Relaxed structures from a DFT study of an O vacancy in amorphous In-Ga-Zn oxide (In:Ga:Zn = 1:4:1)

They can include metastable forms and reference structures, such as a clean host or a free molecule. Learned potentials proposed many of the starting structures, and made any amorphous part.

A periodic cell (Ga48In12O101Zn12, charge +2), relaxed in r2SCAN:
173
Lattice="12.9088 0 0 0 12.9088 0 0 0 12.9088" pbc="T T T"
In 3.088 10.313 0.12
O 8.197 1.23 0.193
In 1.276 0.109 0.257
O 10.53 9.439 0.313
Ga 7.269 4.145 0.576
O 6.679 5.973 0.63
O 12.515 1.252 0.714
O 5.058 10.885 0.653
O 0.11 3.667 0.945
Zn 10.942 0.161 1.05
Ga 0.766 5.363 1.095
Ga 6.378 9.605 1.11
O 12.758 11.489 1.116
O 10.2 2.165 1.239
O 7.897 10.722 1.194
Ga 4.624 12.599 1.157
Ga 8.758 6.653 1.285
In 11.764 8.046 1.438
O 2.811 12.283 1.396
O 3.894 2.897 1.502
O 4.054 6.703 1.605
O 8.79 4.84 1.683
O 7.015 2.811 1.862
O 2.331 9.626 1.938
Ga 11.811 2.732 2.048
Ga 8.592 1.774 2.101
O 0.455 6.853 2.09
O 7.576 7.855 2.108
Ga 5.86 6.956 2.185
O 10.188 7.153 2.391
Ga 0.771 10.564 2.447
O 5.335 8.852 2.519
O 9.391 12.862 2.695
O 4.832 0.37 2.825
Ga 2.611 3.143 2.785
O 1.739 4.754 2.834
Ga 8.464 11.178 2.944
In 5.445 2.4 3.067
O 12.675 9.179 3.145
O 11.419 4.206 3.172
Ga 3.599 9.179 3.15
Ga 9.571 4.419 3.326
Zn 3.43 5.784 3.321
O 1.846 1.585 3.356
O 11.921 1.408 3.49
Zn 2.915 12.841 3.508
O 9.021 2.648 3.736
O 5.422 6.07 3.725
Ga 0.757 7.706 3.669
O 9.483 9.977 3.818
O 1.406 11.59 3.82
O 6.916 11.183 3.918
O 4.013 3.504 4.044
In 8.997 7.892 3.974
Ga 10.639 0.248 4.149
O 2.589 7.855 4.059
Zn 0.087 4.803 4.232
Zn 5.768 12.572 4.444
O 8.832 5.687 4.481
Zn 6.156 9.481 4.475
O 4.263 10.178 4.527
Ga 0.491 1.628 4.604
O 11.527 11.618 4.585
O 6.396 1.484 4.759
O 0.025 6.633 4.965
O 7.213 8.001 5.08
O 0.518 3.272 5.373
Ga 6.096 6.532 5.404
Ga 10.61 10.151 5.417
Ga 0.384 11.448 5.365
O 4.002 12.784 5.415
O 2.857 5.549 5.487
O 10.422 8.293 5.518
In 8.184 1.936 5.61
O 9.784 0.618 5.708
Ga 4.041 4.174 5.779
Ga 3.092 7.315 5.814
O 0.529 0.358 5.964
Ga 3.604 11.064 6.011
O 4.828 7.709 6.105
O 5.681 4.867 6.222
Ga 11.659 7.163 6.182
Ga 8.911 5.37 6.289
O 12.435 10.047 6.344
O 1.871 10.879 6.497
O 8.311 3.667 6.644
Zn 4.354 1.299 6.705
O 10.637 5.713 6.707
O 3.125 2.925 6.762
O 9.54 10.863 6.816
Ga 1.375 3.453 7.022
O 1.966 7.988 7.069
O 7.596 6.073 7.429
Ga 0.945 9.509 7.41
O 4.639 10.407 7.359
Ga 9.932 12.608 7.393
O 5.798 2.407 7.605
O 0.382 4.854 7.648
Ga 6.696 4.097 7.697
Ga 0.382 0.448 7.807
Zn 5.281 8.607 7.752
O 12.36 7.671 7.877
O 8.585 0.955 7.999
Zn 11.398 4.713 8.119
O 11.577 12.892 8.235
O 0.819 2.19 8.303
In 1.329 6.496 8.377
O 4.408 0.262 8.487
In 8.549 10.041 8.526
O 10.939 2.927 8.601
O 9.369 8.085 8.755
Ga 5.022 11.485 8.795
O 6.886 11.459 8.831
Ga 7.787 7.098 8.938
O 4.171 7.481 8.927
O 6.853 8.713 8.907
Ga 9.227 2.404 9
Ga 11.03 7.458 9.142
O 1.501 12.702 9.129
Ga 5.205 1.794 9.241
O 8.018 3.722 9.198
O 2.708 5.128 9.248
O 1.472 9.763 9.208
O 5.683 4.61 9.276
O 9.447 11.776 9.351
Ga 12.439 2.661 9.607
Ga 4.357 5.782 9.635
Ga 7.879 12.837 9.613
O 10.899 5.73 9.728
Zn 2.209 1.323 10.146
In 3.139 8.794 10.097
O 4.605 10.362 10.238
Ga 1.09 11.28 10.197
O 6.681 1.281 10.258
O 3.831 2.358 10.308
O 1.266 7.146 10.394
In 11.012 12.729 10.4
O 9.419 1.342 10.579
Ga 7.048 4.294 10.646
O 7.368 6.261 10.56
O 11.36 8.309 10.742
O 12.515 1.237 10.785
O 0.389 3.782 10.768
Zn 6.461 9.909 10.793
Zn 1.691 5.11 10.892
O 12.302 11.14 10.882
O 8.586 9.708 11.185
O 4.633 6.272 11.47
O 7.373 11.989 11.484
Ga 0.021 7.683 11.605
In 10.593 5.239 11.736
Ga 9.813 8.506 11.775
O 2.031 11.557 11.752
O 11.065 3.25 11.866
Ga 6.332 6.899 11.949
O 8.525 4.009 12.003
Ga 6.772 0.757 12.051
O 1.93 1.831 12.131
O 6 3.625 12.094
O 3.085 8.469 12.14
Ga 9.487 2.353 12.219
Ga 0.001 2.611 12.244
In 4.04 2.659 12.368
O 9.365 6.858 12.446
O 6.281 8.672 12.395
Ga 8.713 11.129 12.44
O 10.354 11.995 12.47
Ga 11.958 10.52 12.597
O 5.098 0.82 12.734
O 2.134 5.472 12.735
O 12.239 6.294 12.687
Ga 3.424 6.774 12.823
O 0.217 9.024 12.839

A periodic cell (Ga48In12O101Zn12, charge +2), relaxed in HSE06:
173
Lattice="12.9088 0 0 0 12.9088 0 0 0 12.9088" pbc="T T T"
In 3.091 10.316 0.119
In 1.279 0.099 0.247
O 8.204 1.251 0.195
O 10.539 9.432 0.319
Ga 7.272 4.148 0.566
O 6.67 5.966 0.63
O 12.533 1.244 0.718
O 5.048 10.883 0.654
O 0.116 3.659 0.946
Zn 10.946 0.169 1.032
Ga 0.763 5.356 1.097
Ga 6.372 9.607 1.102
O 12.78 11.478 1.101
O 10.216 2.149 1.234
O 7.894 10.716 1.202
Ga 4.622 12.596 1.16
Ga 8.76 6.658 1.291
In 11.762 8.04 1.444
O 2.811 12.291 1.384
O 3.894 2.889 1.492
O 4.052 6.726 1.593
O 8.796 4.848 1.676
O 7.025 2.824 1.86
O 2.346 9.642 1.934
Ga 11.816 2.726 2.048
Ga 8.602 1.785 2.092
O 0.422 6.826 2.11
O 7.571 7.844 2.106
Ga 5.859 6.957 2.175
O 10.178 7.174 2.396
Ga 0.78 10.562 2.44
O 5.337 8.856 2.512
O 9.383 12.865 2.709
O 4.823 0.373 2.824
Ga 2.623 3.136 2.785
O 1.751 4.743 2.821
Ga 8.46 11.181 2.95
In 5.452 2.394 3.044
Ga 3.603 9.175 3.147
O 12.688 9.174 3.126
O 11.428 4.204 3.16
Ga 9.587 4.438 3.311
Zn 3.425 5.794 3.305
O 1.847 1.597 3.378
O 11.92 1.407 3.498
Zn 2.907 12.848 3.505
O 9.045 2.668 3.711
O 5.415 6.07 3.707
Ga 0.745 7.701 3.671
O 9.468 9.979 3.835
O 1.396 11.591 3.815
O 6.92 11.193 3.925
O 4.031 3.481 4.035
In 8.997 7.895 3.983
O 2.573 7.872 4.057
Ga 10.636 0.247 4.151
Zn 0.089 4.803 4.228
Zn 5.778 12.594 4.443
O 8.857 5.688 4.484
Zn 6.164 9.486 4.456
O 4.263 10.172 4.52
Ga 0.484 1.63 4.612
O 11.52 11.62 4.601
O 6.447 1.491 4.698
O 0.014 6.636 4.969
O 7.203 7.986 5.065
O 0.501 3.271 5.38
O 2.877 5.557 5.436
Ga 6.071 6.532 5.385
Ga 10.608 10.154 5.424
Ga 0.386 11.448 5.363
O 4.017 12.787 5.425
O 10.431 8.299 5.513
In 8.207 1.971 5.554
O 9.776 0.635 5.706
Ga 4.038 4.173 5.759
Ga 3.08 7.314 5.804
O 0.525 0.354 5.97
Ga 3.622 11.065 6.001
O 4.813 7.7 6.106
O 5.672 4.873 6.215
Ga 11.647 7.155 6.188
Ga 8.902 5.363 6.29
O 12.449 10.057 6.354
O 1.889 10.871 6.476
O 8.286 3.664 6.631
Zn 4.3 1.299 6.74
O 3.103 2.943 6.747
O 10.624 5.712 6.715
O 9.544 10.873 6.823
Ga 1.353 3.452 7.025
O 1.954 7.971 7.067
O 4.661 10.415 7.346
O 7.606 6.062 7.441
Ga 0.971 9.518 7.399
Ga 9.927 12.62 7.387
O 5.763 2.418 7.617
Ga 6.679 4.094 7.695
O 0.384 4.858 7.662
Zn 5.278 8.607 7.748
Ga 0.364 0.45 7.811
O 12.344 7.658 7.878
O 8.598 0.934 8.032
Zn 11.393 4.722 8.131
O 11.562 12.899 8.24
O 0.792 2.189 8.297
In 1.31 6.505 8.389
O 4.414 0.251 8.501
In 8.559 10.041 8.514
O 10.925 2.944 8.632
O 9.368 8.093 8.759
O 6.902 11.446 8.84
Ga 5.043 11.479 8.786
Ga 7.792 7.098 8.937
O 4.172 7.504 8.943
O 6.867 8.714 8.891
Ga 9.22 2.392 9.018
O 1.481 12.708 9.134
O 7.993 3.694 9.196
Ga 11.025 7.465 9.15
O 1.493 9.773 9.199
Ga 5.22 1.775 9.252
O 5.686 4.646 9.271
O 2.702 5.161 9.258
O 9.454 11.748 9.374
Ga 12.426 2.645 9.618
Ga 4.352 5.801 9.637
Ga 7.895 12.816 9.627
O 10.896 5.742 9.742
In 3.151 8.818 10.096
Zn 2.213 1.317 10.162
O 4.62 10.36 10.222
Ga 1.09 11.278 10.197
O 6.689 1.256 10.262
O 3.851 2.336 10.326
O 1.23 7.142 10.391
In 11.01 12.711 10.402
O 9.432 1.338 10.593
Ga 7.044 4.306 10.638
O 7.368 6.269 10.563
O 11.35 8.311 10.75
O 12.49 1.228 10.796
O 0.406 3.748 10.77
Zn 6.471 9.881 10.778
Zn 1.666 5.117 10.893
O 12.309 11.136 10.889
O 8.577 9.693 11.216
O 4.627 6.285 11.471
O 7.399 11.993 11.495
Ga 0.002 7.672 11.611
In 10.588 5.244 11.739
Ga 9.813 8.501 11.79
O 2.034 11.545 11.75
O 11.069 3.267 11.883
O 8.526 4.011 11.996
Ga 6.328 6.893 11.955
Ga 6.793 0.751 12.054
O 1.937 1.809 12.133
O 6.003 3.632 12.085
O 3.078 8.485 12.125
Ga 9.494 2.363 12.214
Ga 0.003 2.602 12.251
In 4.063 2.635 12.371
O 6.272 8.664 12.398
O 9.368 6.855 12.454
Ga 8.72 11.116 12.45
O 10.36 11.979 12.477
Ga 11.966 10.507 12.601
O 2.114 5.509 12.733
O 12.223 6.29 12.692
O 5.129 0.818 12.755
Ga 3.415 6.792 12.815
O 0.205 9.002 12.848

A periodic cell (Ga48In12O101Zn12, charge +2), relaxed in r2SCAN:
173
Lattice="12.9088 0 0 0 12.9088 0 0 0 12.9088" pbc="T T T"
In 3.026 10.377 0.112
O 8.135 1.183 0.166
O 10.665 9.43 0.344
In 1.309 0.224 0.416
Ga 7.166 4.255 0.542
O 6.556 6.072 0.55
O 4.969 11.014 0.588
O 12.458 1.292 0.767
O 12.905 3.753 1.012
Ga 6.321 9.823 0.964
Zn 10.83 0.247 1.064
Ga 0.976 5.301 1.115
O 7.923 10.747 1.176
O 12.894 11.491 1.162
Ga 4.686 12.762 1.182
O 10.085 2.182 1.307
Ga 9.064 6.601 1.297
In 11.937 8.017 1.384
O 3.926 2.637 1.581
O 4.064 7.125 1.573
O 2.904 12.533 1.61
O 8.711 4.846 1.679
O 6.943 2.909 1.783
Ga 8.415 1.707 2.047
O 0.635 6.843 1.998
O 2.43 9.679 1.957
Ga 11.7 2.786 2.109
Ga 6.091 7.074 2.103
O 7.853 7.731 2.112
O 10.435 7.087 2.446
O 5.59 8.932 2.431
O 5.716 0.413 2.546
Ga 0.815 10.482 2.501
O 2.054 4.778 2.628
O 9.378 12.834 2.688
Ga 2.694 3.113 2.859
Ga 3.725 8.846 2.937
Zn 3.637 5.778 3.03
Ga 8.475 11.138 2.952
In 5.524 2.432 3.144
O 12.796 9.053 3.18
O 11.131 4.118 3.332
Ga 9.27 4.282 3.351
O 11.869 1.446 3.544
O 1.827 1.649 3.495
O 5.507 6.111 3.557
Zn 2.756 12.821 3.581
Ga 0.84 7.513 3.661
O 8.659 2.538 3.761
O 9.554 9.954 3.788
In 9.081 7.868 3.934
O 1.305 11.578 3.855
O 2.702 7.546 3.999
O 4.094 3.644 4.073
O 7.024 11.136 4.066
Ga 10.582 0.253 4.159
Zn 5.802 12.521 4.323
O 4.217 9.884 4.414
O 8.68 5.641 4.491
Zn 6.168 9.451 4.491
Ga 0.419 1.69 4.68
O 11.49 11.649 4.652
Zn 12.213 4.744 4.799
O 6.123 1.469 5.043
O 0.024 6.573 4.989
O 7.278 7.982 5.027
O 3.981 12.64 5.13
Ga 6.209 6.484 5.266
Ga 10.585 10.162 5.435
Ga 0.348 11.472 5.42
O 0.403 3.311 5.495
O 10.396 8.294 5.574
O 9.717 0.625 5.713
In 8.028 1.852 5.769
Ga 3.162 7.239 5.812
Ga 3.603 10.917 5.81
Ga 4.105 4.183 5.884
O 0.516 0.385 6.005
O 4.913 7.599 6.035
O 5.817 4.849 6.129
O 2.823 5.482 6.227
Ga 11.72 7.258 6.186
Ga 9.006 5.315 6.267
O 10.839 5.55 6.393
O 12.432 10.063 6.395
Zn 4.553 1.282 6.475
O 1.912 10.91 6.483
O 3.163 2.796 6.649
O 8.429 3.621 6.681
O 9.557 10.886 6.845
Ga 1.483 3.506 7.032
O 1.987 8.056 6.961
O 4.766 10.379 7.135
Ga 0.991 9.551 7.415
Ga 9.967 12.632 7.396
O 7.775 6.029 7.466
O 5.858 2.515 7.627
Ga 6.795 4.167 7.713
Zn 5.348 8.56 7.658
Ga 0.415 0.508 7.846
O 0.432 4.821 7.788
O 12.43 7.651 7.857
O 8.592 0.988 7.995
Zn 11.43 4.779 8.073
O 4.537 0.263 8.226
In 1.569 6.449 8.238
O 11.592 0.059 8.258
O 0.899 2.24 8.354
O 10.966 2.996 8.62
In 8.604 10.047 8.56
Ga 5.053 11.468 8.584
O 9.45 8.123 8.724
O 4.086 7.479 8.769
O 6.892 8.688 8.848
O 6.914 11.427 8.849
Ga 7.885 7.11 8.942
Ga 9.258 2.451 9.003
Ga 11.121 7.533 9.134
Ga 5.188 1.764 9.166
O 8.028 3.736 9.233
O 5.764 4.77 9.236
O 1.476 9.83 9.225
O 1.526 12.74 9.159
O 2.778 5.055 9.313
O 9.472 11.827 9.361
Ga 12.5 2.773 9.593
Ga 4.381 5.845 9.611
O 10.854 5.79 9.628
Ga 7.894 12.863 9.568
In 3.167 8.816 10.014
O 4.579 10.41 10.054
O 6.658 1.228 10.221
Zn 2.171 1.354 10.207
O 3.838 2.281 10.286
O 1.383 7.181 10.286
Ga 1.134 11.341 10.252
In 11.038 12.805 10.423
O 9.416 1.382 10.588
Ga 7.036 4.362 10.649
O 7.465 6.33 10.586
O 11.486 8.36 10.72
Zn 6.431 10.101 10.715
O 12.531 1.353 10.791
O 0.221 3.967 10.858
Zn 1.692 5.151 10.883
O 12.341 11.231 10.924
O 8.74 9.697 11.174
O 4.667 6.506 11.375
Ga 0.2 7.799 11.527
O 7.36 11.91 11.484
In 10.912 5.281 11.641
Ga 9.954 8.505 11.795
O 2.054 11.732 11.825
Ga 6.383 7.05 11.883
Ga 6.72 0.686 12.006
O 10.984 3.281 11.978
O 8.39 3.996 12.016
O 5.854 3.777 12.059
O 3.06 8.576 12.064
O 1.886 1.95 12.192
Ga 9.38 2.412 12.233
Ga 12.832 2.654 12.295
O 6.32 8.836 12.294
In 4.033 2.689 12.369
O 9.591 6.815 12.443
Ga 8.765 11.111 12.417
O 10.385 12.012 12.499
O 5.016 0.807 12.579
O 12.445 6.389 12.593
Ga 12.035 10.591 12.641
O 2.308 5.463 12.703
Ga 3.465 6.903 12.76
O 0.357 9.119 12.789

A periodic cell (Ga48In12O101Zn12, charge +2), relaxed in HSE06:
173
Lattice="12.9088 0 0 0 12.9088 0 0 0 12.9088" pbc="T T T"
In 3.042 10.371 0.103
O 8.148 1.212 0.164
O 10.671 9.428 0.347
In 1.315 0.209 0.396
Ga 7.18 4.249 0.54
O 6.564 6.065 0.56
O 4.969 11.011 0.586
O 12.481 1.281 0.763
Zn 10.848 0.244 1.049
O 0.019 3.732 1.012
Ga 6.32 9.821 0.964
Ga 0.973 5.287 1.127
O 0.001 11.479 1.141
O 7.923 10.741 1.18
Ga 4.682 12.753 1.175
O 10.115 2.175 1.296
Ga 9.041 6.612 1.31
In 11.924 8.006 1.387
O 3.938 2.655 1.564
O 4.061 7.132 1.559
O 2.901 12.544 1.598
O 8.728 4.848 1.673
O 6.967 2.916 1.801
O 2.442 9.691 1.943
Ga 8.45 1.728 2.041
O 0.583 6.804 2.021
Ga 11.721 2.777 2.107
Ga 6.074 7.071 2.104
O 7.832 7.721 2.138
O 10.41 7.112 2.445
O 5.576 8.932 2.423
Ga 0.824 10.481 2.485
O 5.672 0.416 2.554
O 2.069 4.766 2.619
O 9.386 12.835 2.692
Ga 2.716 3.108 2.855
Ga 3.72 8.864 2.946
Zn 3.614 5.807 3.015
Ga 8.482 11.141 2.95
In 5.532 2.424 3.129
O 12.805 9.052 3.151
O 11.16 4.117 3.32
Ga 9.307 4.299 3.34
O 11.88 1.442 3.548
O 1.838 1.66 3.508
O 5.477 6.123 3.56
Zn 2.75 12.824 3.579
O 8.707 2.552 3.747
Ga 0.82 7.513 3.66
O 9.541 9.953 3.802
O 1.299 11.574 3.844
In 9.07 7.87 3.946
O 2.68 7.57 3.999
O 4.112 3.607 4.071
O 7.029 11.143 4.054
Ga 10.592 0.252 4.158
Zn 5.816 12.534 4.327
O 4.224 9.893 4.412
O 8.72 5.641 4.488
Zn 6.178 9.458 4.472
Ga 0.428 1.687 4.685
O 11.487 11.646 4.66
Zn 12.223 4.743 4.806
O 6.162 1.478 5.03
O 0.003 6.585 4.992
O 7.261 7.968 5.026
O 3.991 12.646 5.13
Ga 6.166 6.496 5.268
Ga 10.583 10.164 5.437
Ga 0.351 11.467 5.411
O 0.398 3.3 5.505
O 10.396 8.3 5.572
O 9.72 0.628 5.708
In 8.061 1.873 5.725
Ga 3.136 7.232 5.813
Ga 3.621 10.929 5.807
Ga 4.098 4.182 5.868
O 0.513 0.375 6.005
O 4.881 7.604 6.04
O 5.8 4.865 6.135
O 2.813 5.473 6.175
Ga 11.698 7.247 6.195
Ga 8.994 5.311 6.266
O 10.825 5.544 6.411
O 12.447 10.067 6.4
Zn 4.56 1.291 6.481
O 1.926 10.898 6.456
O 3.156 2.806 6.647
O 8.4 3.622 6.668
O 9.562 10.892 6.849
Ga 1.478 3.506 7.035
O 1.975 8.038 6.984
O 4.776 10.395 7.134
Ga 1.012 9.562 7.404
Ga 9.967 12.638 7.393
O 7.782 6.02 7.478
O 5.833 2.529 7.636
Ga 6.78 4.167 7.714
Zn 5.341 8.572 7.657
Ga 0.405 0.508 7.845
O 0.435 4.821 7.788
O 12.4 7.631 7.863
O 8.607 0.979 8.006
Zn 11.431 4.783 8.092
O 4.552 0.26 8.233
O 11.586 0.059 8.26
O 0.881 2.236 8.348
In 1.524 6.46 8.264
In 8.606 10.048 8.545
O 10.957 3.004 8.641
Ga 5.07 11.47 8.585
O 9.443 8.129 8.732
O 4.107 7.508 8.801
O 6.905 8.696 8.826
O 6.927 11.422 8.849
Ga 7.878 7.115 8.94
Ga 9.254 2.442 9.013
Ga 11.105 7.533 9.148
Ga 5.199 1.756 9.171
O 8.011 3.716 9.232
O 5.764 4.79 9.24
O 1.493 9.842 9.213
O 1.513 12.744 9.162
O 2.774 5.098 9.311
O 9.473 11.812 9.37
Ga 12.487 2.747 9.602
Ga 4.381 5.863 9.615
Ga 7.903 12.853 9.564
O 10.857 5.793 9.655
In 3.171 8.84 10.009
O 4.594 10.413 10.048
O 6.669 1.213 10.217
Zn 2.181 1.357 10.205
Ga 1.13 11.34 10.248
O 3.857 2.272 10.296
O 1.345 7.184 10.29
In 11.033 12.785 10.423
O 9.429 1.382 10.594
Ga 7.037 4.371 10.645
O 7.455 6.338 10.585
O 11.463 8.365 10.728
Zn 6.444 10.094 10.718
O 12.503 1.335 10.8
O 0.267 3.911 10.85
Zn 1.678 5.157 10.882
O 12.345 11.221 10.925
O 8.725 9.695 11.196
O 4.666 6.491 11.392
Ga 0.162 7.774 11.535
O 7.372 11.916 11.492
In 10.846 5.292 11.662
Ga 9.943 8.511 11.809
O 2.054 11.706 11.823
Ga 6.378 7.041 11.894
Ga 6.746 0.691 12.004
O 10.996 3.303 11.98
O 8.406 4.007 12.01
O 3.069 8.587 12.045
O 5.876 3.764 12.06
O 1.902 1.92 12.185
Ga 9.398 2.421 12.221
Ga 12.841 2.646 12.293
O 6.317 8.825 12.303
In 4.059 2.663 12.366
Ga 8.767 11.111 12.423
O 9.556 6.831 12.456
O 10.384 12.006 12.495
O 5.049 0.802 12.588
O 12.389 6.381 12.595
Ga 12.048 10.568 12.637
O 2.271 5.508 12.702
Ga 3.454 6.917 12.752
O 0.343 9.085 12.797

A periodic cell (Ga48In12O101Zn12), relaxed in r2SCAN:
173
Lattice="12.9088 0 0 0 12.9088 0 0 0 12.9088" pbc="T T T"
In 2.964 10.232 0.007
O 7.759 1.942 0.142
In 1.19 0.115 0.314
Ga 7.045 3.905 0.311
O 10.617 9.407 0.346
O 4.929 10.924 0.504
O 6.88 5.913 0.588
O 12.335 1.22 0.676
O 0.194 3.615 0.931
Ga 6.249 9.718 0.935
Zn 10.6 0.257 1.122
Ga 0.825 5.331 1.063
Ga 4.545 12.641 1.069
O 7.871 10.622 1.151
O 12.865 11.441 1.151
Ga 8.805 6.483 1.312
O 10.038 2.224 1.389
In 11.939 8.061 1.372
O 2.764 12.342 1.444
O 3.951 2.95 1.453
O 4.194 6.732 1.455
O 9.438 4.828 1.871
O 2.412 9.602 1.902
Ga 11.832 2.625 1.996
O 7.022 3.551 2.111
O 0.597 6.839 2.057
Ga 5.987 6.911 2.14
O 7.738 7.598 2.305
O 10.364 7.159 2.411
O 5.452 8.823 2.385
Ga 0.866 10.528 2.49
Ga 8.852 3.179 2.579
O 4.921 0.442 2.706
O 9.6 12.568 2.694
Ga 2.687 3.096 2.78
O 1.845 4.726 2.822
Ga 8.494 11.095 2.906
In 5.522 2.477 3.015
Zn 3.479 5.835 3.084
Ga 3.665 8.964 3.055
O 12.741 9.13 3.089
O 11.68 4.006 3.228
O 1.877 1.562 3.339
Ga 10.658 5.525 3.332
O 11.957 1.296 3.489
Zn 2.966 12.806 3.486
O 5.384 6.082 3.664
Ga 0.694 7.608 3.771
O 6.912 11.193 3.833
O 2.701 7.569 3.901
O 1.431 11.576 3.868
O 9.429 9.954 3.956
Ga 10.709 0.069 4.116
O 4.025 3.539 4.052
In 8.973 7.946 4.099
Zn 0.379 4.617 4.252
Zn 5.88 12.67 4.335
O 12.224 6.262 4.417
Zn 6.167 9.518 4.416
O 4.261 10.064 4.388
O 9.184 5.839 4.488
Ga 0.518 1.508 4.6
O 6.456 1.579 4.692
O 11.609 11.505 4.668
In 8.43 2.24 4.967
O 7.098 8.007 5.142
O 4.058 12.704 5.296
O 0.561 3.125 5.431
Ga 5.921 6.57 5.378
Ga 0.464 11.345 5.462
O 9.791 0.704 5.592
O 0.812 7.873 5.636
O 10.537 8.324 5.593
Ga 10.661 10.155 5.583
Ga 3.945 4.209 5.801
Ga 2.753 7.306 5.87
Ga 3.657 10.956 5.885
O 0.606 0.272 6
O 2.553 5.448 5.954
Ga 11.864 7.162 6.085
O 4.577 7.629 6.071
O 5.607 4.894 6.189
Ga 9.007 5.403 6.262
O 8.314 3.693 6.432
O 1.962 10.602 6.42
Zn 4.43 1.248 6.582
O 3.162 2.829 6.732
O 12.39 10.248 6.677
O 10.674 5.86 6.844
O 9.509 10.96 6.869
Ga 1.436 3.381 7.041
O 4.836 10.421 7.18
Ga 9.901 12.742 7.277
O 7.637 6.051 7.364
Ga 0.903 9.281 7.403
O 5.782 2.393 7.53
Ga 6.734 4.034 7.547
O 2.336 8.003 7.638
Zn 5.241 8.554 7.632
Ga 0.321 0.382 7.82
O 0.341 4.67 7.774
O 12.461 7.628 7.902
O 8.613 0.868 8.146
Zn 11.314 4.688 8.139
O 11.486 0.064 8.242
O 0.877 2.104 8.32
O 4.411 0.231 8.376
In 1.344 6.323 8.352
O 10.938 2.898 8.614
In 8.609 10.087 8.601
O 9.406 8.116 8.72
Ga 5.018 11.457 8.698
Ga 7.82 7.121 8.829
O 6.907 8.741 8.765
O 6.854 11.385 9.028
Ga 5.151 1.795 9.15
Ga 9.243 2.347 9.062
O 8.095 3.727 9.065
Ga 11.052 7.446 9.085
O 4.575 7.497 9.142
O 1.444 12.62 9.118
O 5.741 4.558 9.164
O 2.803 5.101 9.3
O 1.315 9.718 9.275
Ga 12.499 2.695 9.539
Ga 4.466 5.748 9.633
O 9.417 11.716 9.608
O 10.89 5.741 9.738
Ga 7.861 12.801 9.717
In 3.041 8.677 9.851
Zn 2.164 1.224 10.109
O 4.47 10.297 10.057
O 6.632 1.311 10.161
O 3.746 2.293 10.229
Ga 1.039 11.233 10.229
O 1.269 7.049 10.364
Ga 7.106 4.34 10.485
O 7.4 6.304 10.462
Zn 6.267 9.614 10.53
In 10.972 12.789 10.45
O 9.417 1.422 10.716
O 11.356 8.292 10.718
O 12.482 1.301 10.762
O 0.315 3.837 10.772
Zn 1.714 5.072 10.896
O 12.267 11.222 10.955
O 8.553 9.659 11.23
O 4.742 6.14 11.494
Ga 0.059 7.726 11.526
O 7.452 12.243 11.623
In 10.643 5.302 11.74
Ga 9.846 8.521 11.806
O 2.01 11.63 11.753
O 5.853 3.62 11.853
O 8.478 4.184 11.924
Ga 6.417 6.85 11.931
Ga 6.672 0.965 11.986
O 11.018 3.325 12.037
O 3.1 8.417 11.972
O 1.853 1.812 12.127
Ga 12.843 2.615 12.217
Ga 9.398 2.495 12.31
In 3.893 2.67 12.29
O 6.237 8.641 12.305
Ga 8.669 11.126 12.393
O 9.428 6.875 12.511
O 10.312 11.991 12.535
O 4.968 0.851 12.619
O 2.227 5.403 12.729
O 12.322 6.333 12.673
Ga 3.48 6.765 12.704
O 0.309 9.086 12.73
Ga 11.954 10.587 12.658
